Relaxed surfaces of CaNb2O6 (Pbcn)

Miller indices refer to the conventional cell with roughly a = 14.9 Å, b = 5.8 Å, c = 5.2 Å. A slab's termination, or an adsorbate's site, needn't be the most stable one. Unless it was free, the lattice is the bulk crystal's, which may come from another functional.

A (101) slab (12 Ca, 24 Nb and 72 O atoms), relaxed in r2SCAN+rVV10:
108
Lattice="5.7252 0 0 0 15.8459 0 0 0 31.0492" pbc="T T F"
O 0.469 12.53 7.624
O 3.631 10.155 7.773
O 3.315 13.072 7.804
Nb 4.534 11.612 8.206
O 3.141 2.705 8.67
O 0.253 10.133 8.818
Nb 1.656 13.458 8.765
O 0.443 2.15 8.973
O 0.665 14.916 9.197
Ca 4.452 0.789 9.264
Ca 4.19 8.345 9.375
O 0.018 6.435 9.816
Nb 1.839 2.761 9.895
O 4.575 11.859 10.097
O 3.143 14.405 10.133
O 1.729 12.219 10.205
O 3.217 6.511 10.509
O 2.317 9.274 10.519
Nb 0.935 10.406 10.506
Nb 4.643 5.427 10.87
O 2.492 1.328 10.977
O 3.689 3.651 11.19
O 0.818 4.038 11.212
O 5.291 9.169 11.241
O 5.208 1.121 11.4
Nb 3.739 13.12 11.371
Ca 1.214 15.395 11.648
Ca 1.476 7.402 11.764
O 5.13 13.945 12.117
Nb 3.983 2.053 12.33
O 5.337 5.885 12.547
O 0.686 11.083 12.501
O 3.544 11.349 12.576
O 2.38 13.609 12.706
Nb 4.556 9.762 13.012
Nb 1.13 4.379 13.134
O 2.357 5.674 13.067
O 3.308 8.499 13.067
O 3.328 0.592 13.462
O 2.133 2.804 13.573
O 5.016 2.988 13.656
O 0.321 8.437 13.672
Nb 1.717 12.068 13.793
O 0.599 0.209 13.867
Ca 4.131 6.688 14.348
Ca 4.442 14.578 14.313
O 0.469 13.006 14.657
Nb 1.863 1.091 14.757
O 0.402 4.86 14.901
O 4.822 10.259 14.949
O 1.976 10.497 15.016
O 3.198 12.726 15.144
Nb 0.997 8.84 15.413
O 3.424 4.792 15.507
O 2.301 7.633 15.542
Nb 4.728 3.585 15.636
O 2.528 15.544 15.905
O 3.749 1.927 16.033
O 0.904 2.166 16.1
O 5.323 7.564 16.148
Nb 3.862 11.333 16.292
O 5.257 15.264 16.392
Ca 1.595 5.737 16.701
Ca 1.283 13.692 16.736
O 5.127 12.216 17.182
Nb 4.009 0.356 17.256
O 5.404 3.987 17.377
O 0.709 9.436 17.393
O 3.593 9.62 17.476
O 2.397 11.833 17.587
Nb 4.596 8.045 17.915
Nb 1.169 2.663 18.037
O 2.418 3.926 17.982
O 3.368 6.75 17.982
O 3.345 14.661 18.343
O 2.181 1.076 18.473
O 5.039 1.342 18.548
O 0.388 6.54 18.502
Nb 1.742 10.371 18.719
O 0.595 14.325 18.932
Ca 4.249 5.023 19.285
Ca 4.511 12.875 19.401
O 0.517 11.304 19.65
Nb 1.986 15.15 19.678
O 0.434 3.255 19.809
O 4.907 8.387 19.837
O 2.036 8.774 19.859
O 3.233 11.096 20.072
Nb 1.082 6.997 20.179
Nb 4.79 2.018 20.544
O 3.408 3.151 20.531
O 2.508 5.914 20.54
O 3.996 0.205 20.844
O 2.582 13.865 20.916
O 1.15 0.565 20.952
O 5.707 5.99 21.233
Nb 3.886 9.664 21.154
Ca 1.535 4.079 21.674
Ca 1.274 11.636 21.785
O 5.061 13.354 21.852
O 5.283 10.275 22.077
O 5.472 2.292 22.232
Nb 4.069 14.812 22.285
O 2.584 9.719 22.379
Nb 1.192 0.812 22.843
O 2.41 15.198 23.245
O 2.094 2.269 23.276
O 5.256 15.74 23.425

A (311) slab (16 Ca, 32 Nb and 96 O atoms), relaxed in r2SCAN+rVV10:
144
Lattice="7.7386 0 0 2.7703 18.9082 0 0 0 27.5175" pbc="T T F"
O 8.096 11.46 7.493
O 4.698 4.798 7.631
O 2.499 15.977 7.658
O 5.537 0.983 8.413
O 1.58 3.763 8.447
O 5.564 10.411 8.405
O 5.174 13.393 8.442
O 0.59 1.229 8.456
O 8.56 6.823 8.503
O 2.821 10.459 8.675
O 5.956 16.244 8.751
Nb 4.354 11.583 8.894
O 2.441 12.93 8.854
Nb 2.337 14.873 9.02
O 2.963 0.428 9.114
Nb 8.753 11.415 9.063
Nb 8.171 5.147 9.202
Ca 6.622 8.227 9.163
Ca 4.035 17.743 9.164
Ca 7.563 17.921 9.189
Nb 2.253 2.128 9.312
O 6.703 3.554 9.312
Ca 2.612 8.113 9.257
Nb 6.362 14.576 9.333
Nb 4.786 4.813 9.352
Nb 6.787 1.644 9.455
O 8.266 15.198 9.631
O 6.376 6.008 9.692
O 3.562 6.128 9.833
O 8.256 9.652 9.78
O 3.798 3.062 9.967
O 7.353 12.574 10.046
O 3.54 15.654 10.104
O 9.874 18.569 10.293
O 4.691 8.844 10.462
O 1.109 2.11 10.829
O 4.479 11.802 10.762
O 1.024 5.23 10.888
O 5.987 14.501 11.126
O 5.912 1.631 11.395
O 2.127 8.165 11.49
O 1.736 11.126 11.463
O 4.861 17.659 11.494
O 7.621 17.742 11.475
O 5.073 4.54 11.708
O 7.037 8.152 11.684
Nb 8.57 9.331 11.848
Nb 6.462 12.467 11.861
O 2.476 13.871 11.863
Ca 2.926 5.905 12.067
O 6.584 10.59 12.102
Ca 6.956 5.813 12.221
Nb 5.208 9.02 12.16
Nb 9.466 18.529 12.17
Nb 4.642 2.832 12.277
Nb 3.072 12.225 12.282
Ca 8.293 15.339 12.295
Ca 4.196 15.496 12.274
O 3.242 1.203 12.382
O 10.014 16.855 12.526
Nb 6.124 18.242 12.613
Nb 1.261 2.483 12.752
O 2.764 3.647 12.776
O 4.7 7.282 12.795
O 4.907 12.922 12.937
O 7.698 13.169 12.937
O 7.686 3.642 13.015
O 0.284 0.664 13.104
O 3.874 10.113 13.065
O 6.432 16.255 13.401
O 1.122 6.541 13.532
O 8.681 9.585 13.761
O 8.102 18.739 13.756
O 5.152 2.876 13.985
O 2.612 12.069 14.116
O 5.989 8.752 14.414
O 6.326 5.774 14.502
O 5.169 18.211 14.452
O 9.084 15.155 14.58
O 4.137 15.402 14.58
O 1.574 2.134 14.722
O 3.509 5.769 14.742
Nb 5.012 6.933 14.766
Nb 2.92 10.083 14.905
O 6.768 11.47 14.991
O 3.032 8.213 15.135
Nb 1.632 6.584 15.241
Ca 4.848 12.829 15.244
Ca 8.489 12.985 15.222
Nb 5.971 16.1 15.236
Ca 7.056 3.604 15.297
Nb 7.317 9.796 15.348
Nb 1.065 0.396 15.358
O 10.198 17.735 15.416
Ca 3.348 3.511 15.45
Nb 5.442 0.086 15.67
O 6.568 14.454 15.655
Nb 2.582 15.857 15.656
O 6.975 1.265 15.833
O 1.2 4.876 15.809
O 4.146 1.251 16.028
O 9.161 10.583 16.043
O 4.183 10.666 16.023
O 8.1 7.785 16.123
O 7.308 17.199 16.054
O 3.057 13.824 16.391
O 5.25 4.187 16.629
O 5.164 7.306 16.689
O 4.565 16.522 16.756
O 1.583 0.573 17.055
O 6.908 9.756 17.225
O 5.504 12.671 17.413
O 9.43 15.75 17.471
O 2.475 6.355 17.55
O 2.711 3.288 17.684
O 8.526 18.672 17.738
O 7.636 3.409 17.825
O 8.516 13.127 17.887
Nb 7.225 7.772 18.062
Nb 1.487 4.604 18.166
O 7.309 5.862 18.205
Nb 4.02 7.288 18.206
Nb 2.682 13.749 18.185
Ca 3.661 1.304 18.26
Nb 5.841 4.269 18.315
Ca 9.219 10.404 18.329
Ca 7.39 1.19 18.355
O 3.311 8.988 18.404
Ca 5.008 10.582 18.354
Nb 6.707 13.452 18.498
Nb 8.029 16.909 18.454
Nb 4.69 16.741 18.623
O 6.603 15.395 18.663
O 3.088 12.081 18.766
O 6.223 17.866 18.843
O 5.452 2.593 19.014
O 4.693 5.654 19.07
O 5.684 8.188 19.062
O 8.475 8.433 19.105
O 3.869 14.932 19.076
O 3.48 17.913 19.112
O 1.576 4.618 19.886
O 6.545 12.347 19.859
O 8.686 16.865 20.024

A (110) slab (8 Ca, 16 Nb and 48 O atoms), relaxed in r2SCAN+rVV10:
72
Lattice="5.2065 0 0 0 16.0238 0 0 0 25.6667" pbc="T T F"
O 2.847 7.565 7.43
O 4.963 15.577 7.43
O 0.468 2.194 8.418
O 4.847 4.955 8.442
O 2.135 10.206 8.418
O 2.963 12.967 8.442
Nb 4.379 0.838 8.503
Nb 3.431 8.85 8.503
Ca 1.329 6.447 8.771
Ca 1.275 14.459 8.771
O 2.552 0.304 8.964
O 0.051 8.316 8.964
O 3.255 2.658 9.537
O 4.555 10.669 9.537
Nb 4.285 4.293 9.969
Nb 3.524 12.305 9.969
O 0.059 0.268 10.074
Nb 1.605 1.738 10.105
O 2.544 8.28 10.074
Nb 0.998 9.75 10.105
O 2.705 5.365 10.255
O 5.105 13.376 10.255
O 0.694 3.322 10.805
O 1.909 11.334 10.805
O 0.116 5.77 11.004
O 2.487 13.782 11.004
O 2.111 1.003 11.69
O 0.493 9.015 11.69
Ca 3.954 7.503 11.793
Ca 3.855 15.515 11.793
Nb 1.612 5.019 12.022
Nb 0.991 13.031 12.022
O 3.298 3.873 12.199
O 4.512 11.885 12.199
O 2.107 6.564 12.776
O 0.496 14.576 12.776
O 4.711 1.448 12.891
O 3.099 9.46 12.891
O 0.695 4.138 13.467
O 1.909 12.15 13.467
Nb 4.215 2.993 13.644
Nb 3.594 11.004 13.644
Ca 1.351 0.509 13.873
Ca 1.252 8.52 13.873
O 4.714 7.008 13.977
O 3.096 15.02 13.977
O 2.72 2.242 14.663
O 5.09 10.254 14.663
O 3.297 4.69 14.862
O 4.513 12.702 14.862
O 0.101 2.647 15.412
O 2.502 10.659 15.412
Nb 4.209 6.274 15.561
O 2.663 7.744 15.593
Nb 3.601 14.286 15.561
O 5.147 15.756 15.593
Nb 1.682 3.719 15.697
Nb 0.921 11.731 15.697
O 0.652 5.354 16.13
O 1.952 13.366 16.13
O 5.156 7.708 16.703
O 2.654 15.72 16.703
Ca 3.932 1.565 16.895
Ca 3.878 9.577 16.895
O 2.244 3.057 17.225
O 3.072 5.818 17.248
Nb 1.776 7.174 17.164
O 0.36 11.069 17.225
O 4.738 13.83 17.248
Nb 0.828 15.186 17.164
O 0.244 0.447 18.237
O 2.36 8.459 18.237

A (310) slab (12 Ca, 24 Nb and 72 O atoms), relaxed in r2SCAN+rVV10:
108
Lattice="5.2065 0 0 0 22.7813 0 0 0 27.3633" pbc="T T F"
O 4.613 2.246 7.439
O 3.197 13.637 7.439
O 3.097 10.601 7.765
O 4.712 21.992 7.765
O 2.668 3.732 8.945
O 5.142 15.122 8.945
Nb 4.158 2.453 9.055
Nb 3.652 13.843 9.055
Ca 3.771 5.96 9.24
O 3.187 8.143 9.244
Nb 3.692 9.942 9.235
Ca 4.039 17.351 9.24
O 4.623 19.534 9.244
Nb 4.118 21.333 9.235
O 5.172 4.219 9.476
O 2.638 15.61 9.476
O 3.211 0.778 9.59
O 4.599 12.169 9.59
O 0.382 9.842 9.801
O 2.221 21.232 9.801
O 0.64 1.843 10.146
O 1.963 13.234 10.146
Nb 1.526 4.052 10.519
Nb 1.077 15.442 10.519
Nb 1.595 0.24 10.552
O 2.018 5.791 10.589
Nb 1.009 11.63 10.552
O 0.585 17.182 10.589
O 2.652 10.486 10.809
O 5.158 21.877 10.809
Ca 1.421 8.057 10.864
Ca 1.182 19.448 10.864
O 4.731 6.629 11.26
O 3.078 18.019 11.26
O 3.142 3.067 11.387
O 4.667 14.457 11.387
O 2.116 0.25 12.258
O 0.659 3.895 12.308
O 0.487 11.64 12.258
O 1.945 15.285 12.308
O 2.764 8.047 12.665
O 5.046 19.438 12.665
Nb 4.193 2.967 12.942
Ca 3.86 10.402 12.939
Nb 3.617 14.357 12.942
Ca 3.95 21.793 12.939
O 4.715 1.249 12.971
Nb 4.22 6.827 12.969
O 3.094 12.64 12.971
Nb 3.59 18.218 12.969
O 0.152 8.569 13.09
O 2.451 19.959 13.09
O 3.309 5.149 13.357
O 4.5 16.54 13.357
O 0.706 6.242 14.006
O 1.897 17.632 14.006
O 2.756 2.822 14.274
O 5.054 14.212 14.274
Ca 1.256 0.989 14.424
Nb 1.616 4.563 14.395
Nb 1.589 8.424 14.422
O 2.112 10.142 14.393
Ca 1.347 12.379 14.424
Nb 0.987 15.954 14.395
Nb 1.014 19.815 14.422
O 0.491 21.532 14.393
O 0.161 3.343 14.698
O 2.443 14.734 14.698
O 3.262 7.496 15.055
O 4.719 11.141 15.105
O 4.548 18.887 15.055
O 3.09 22.532 15.105
O 0.539 8.324 15.976
O 2.064 19.715 15.976
O 2.128 4.762 16.103
O 0.475 16.153 16.103
Ca 4.024 3.333 16.499
Ca 3.785 14.724 16.499
O 0.049 0.904 16.554
O 2.555 12.295 16.554
O 4.621 5.6 16.774
Nb 4.13 7.339 16.844
Nb 4.198 11.151 16.812
O 3.188 16.99 16.774
Nb 3.68 18.729 16.844
Nb 3.612 22.542 16.812
O 3.243 9.548 17.217
O 4.566 20.938 17.217
O 2.986 1.549 17.563
O 4.824 12.94 17.563
O 0.608 10.613 17.774
O 1.995 22.003 17.774
O 2.568 7.171 17.887
O 0.035 18.562 17.887
Nb 1.088 1.448 18.128
O 0.584 3.248 18.119
Ca 1.168 5.431 18.123
Nb 1.515 12.839 18.128
O 2.02 14.638 18.119
Ca 1.436 16.821 18.123
Nb 1.554 8.938 18.308
Nb 1.049 20.328 18.308
O 0.065 7.659 18.419
O 2.538 19.05 18.419
O 0.494 0.79 19.599
O 2.109 12.18 19.599
O 2.01 9.144 19.925
O 0.593 20.535 19.925

A (021) slab (20 Ca, 40 Nb and 120 O atoms), relaxed in r2SCAN+rVV10:
180
Lattice="11.8832 0 0 0 14.9661 0 0 0 28.6779" pbc="T T F"
O 10.913 1.371 7.384
O 4.972 6.112 7.384
O 5.154 11.089 7.837
O 11.096 11.36 7.837
O 4.286 3.538 8.371
O 10.228 3.945 8.371
O 9.134 9.208 8.446
O 3.192 13.242 8.446
O 3.456 8.802 8.481
O 9.397 13.647 8.481
Ca 11.288 9.344 8.579
Ca 5.346 13.105 8.579
Nb 11.313 2.362 8.706
Nb 5.372 5.121 8.706
O 1.376 2.29 8.804
O 7.318 5.193 8.804
Nb 4.735 9.891 9.113
Nb 10.677 12.559 9.113
O 6.454 8.931 9.321
O 0.512 13.518 9.321
Nb 3.094 2.633 9.535
Nb 9.036 4.85 9.535
Nb 8.15 9.861 9.789
Nb 2.208 12.588 9.789
O 6.943 1.448 9.909
O 1.002 6.035 9.909
Ca 8.764 0.032 10.127
Ca 2.822 7.451 10.127
O 3.822 1.172 10.158
O 10.594 1.415 10.193
O 4.653 6.068 10.193
O 9.763 6.311 10.158
O 0.73 11.072 10.201
O 6.671 11.378 10.201
O 3.545 11.106 10.257
O 9.486 11.343 10.257
O 11.288 8.79 10.784
O 5.346 13.659 10.784
O 8.539 3.662 10.912
O 11.436 3.718 10.941
O 2.597 3.821 10.912
O 5.494 3.765 10.941
O 4.565 8.876 11.093
O 10.507 13.573 11.093
O 8.408 8.797 11.22
O 2.466 13.653 11.22
Ca 6.464 7.574 11.348
Ca 0.523 14.875 11.348
Nb 6.868 2.462 11.361
Nb 0.926 5.021 11.361
O 1.998 8.904 11.688
Nb 0.386 9.988 11.71
Nb 6.328 12.461 11.71
O 7.94 13.545 11.688
O 8.591 1.467 12.097
Nb 10.224 2.497 12.058
Nb 4.282 4.986 12.058
O 2.649 6.016 12.097
Ca 10.011 7.505 12.256
Nb 3.67 9.969 12.323
Nb 9.612 12.48 12.323
Ca 4.07 14.944 12.256
O 2.158 1.363 12.421
O 8.1 6.12 12.421
O 5.894 1.436 12.642
O 11.836 6.047 12.642
O 10.911 11.078 12.743
O 4.969 11.371 12.743
O 11.31 1.34 12.854
O 5.369 6.143 12.854
O 1.998 11.148 12.852
O 7.94 11.302 12.852
O 3.931 3.627 13.354
O 6.952 3.62 13.43
O 1.01 3.863 13.43
O 9.873 3.856 13.354
O 6.582 8.792 13.363
O 0.64 13.658 13.363
O 0.055 8.903 13.528
O 5.997 13.547 13.528
O 3.801 8.886 13.745
O 9.743 13.564 13.745
Ca 1.922 7.495 13.806
Ca 7.864 14.954 13.806
Nb 2.267 2.428 13.852
Nb 8.209 5.055 13.852
O 9.31 8.929 14.097
O 3.369 13.52 14.097
Nb 7.671 9.931 14.19
Nb 1.73 12.519 14.19
Nb 5.591 2.447 14.488
Nb 11.533 5.036 14.488
O 3.952 1.446 14.581
O 9.893 6.037 14.581
Nb 10.995 9.911 14.826
Nb 5.054 12.538 14.826
Ca 11.34 0.012 14.872
O 9.461 1.403 14.933
O 3.519 6.081 14.933
Ca 5.398 7.471 14.872
O 1.324 1.419 15.15
O 7.266 6.064 15.15
O 6.311 11.103 15.248
O 0.369 11.346 15.248
O 6.681 1.309 15.315
O 0.739 6.175 15.315
O 9.331 11.11 15.324
O 3.39 11.339 15.324
O 11.264 3.665 15.826
O 5.323 3.819 15.826
O 1.952 8.823 15.824
O 7.894 13.626 15.824
O 2.352 3.595 15.935
O 8.293 3.888 15.935
O 7.368 8.919 16.036
O 1.426 13.53 16.036
O 11.104 8.846 16.257
O 5.163 13.603 16.257
Ca 3.251 0.022 16.422
Nb 9.592 2.486 16.355
Nb 3.651 4.997 16.355
Ca 9.193 7.461 16.422
O 4.671 8.95 16.581
Nb 3.039 9.98 16.62
Nb 8.98 12.47 16.62
O 10.613 13.499 16.581
O 11.264 1.421 16.99
Nb 0.993 2.505 16.968
Nb 6.935 4.978 16.968
O 5.323 6.062 16.99
Ca 6.798 0.091 17.33
Ca 0.856 7.392 17.33
Nb 6.394 9.945 17.317
Nb 0.453 12.504 17.317
O 4.854 1.314 17.458
O 10.796 6.169 17.458
O 8.697 1.393 17.585
O 2.755 6.09 17.585
O 1.827 11.202 17.737
O 7.768 11.248 17.737
O 4.723 11.145 17.766
O 10.665 11.304 17.766
O 1.975 1.307 17.894
O 7.916 6.176 17.894
O 9.718 3.623 18.421
O 3.776 3.86 18.421
O 0.65 3.589 18.477
O 6.591 3.894 18.477
O 9.441 8.655 18.52
O 2.668 8.898 18.485
O 8.61 13.551 18.485
O 3.499 13.794 18.52
Ca 4.499 7.515 18.551
Ca 10.44 14.934 18.551
O 6.319 8.931 18.769
O 0.377 13.518 18.769
Nb 5.113 2.378 18.889
Nb 11.054 5.105 18.889
Nb 10.168 10.117 19.143
Nb 4.227 12.333 19.143
O 6.809 1.448 19.357
O 0.867 6.035 19.357
Nb 8.527 2.407 19.565
Nb 2.586 5.076 19.565
O 0.003 9.773 19.873
O 5.944 12.676 19.873
Nb 1.949 9.845 19.972
Nb 7.891 12.604 19.972
Ca 1.975 1.861 20.099
Ca 7.916 5.622 20.099
O 9.807 1.319 20.197
O 4.129 1.725 20.232
O 10.07 5.758 20.232
O 3.865 6.164 20.197
O 8.976 11.022 20.306
O 3.035 11.428 20.306
O 8.108 3.606 20.841
O 2.167 3.877 20.841
O 2.349 8.854 21.293
O 8.291 13.595 21.293
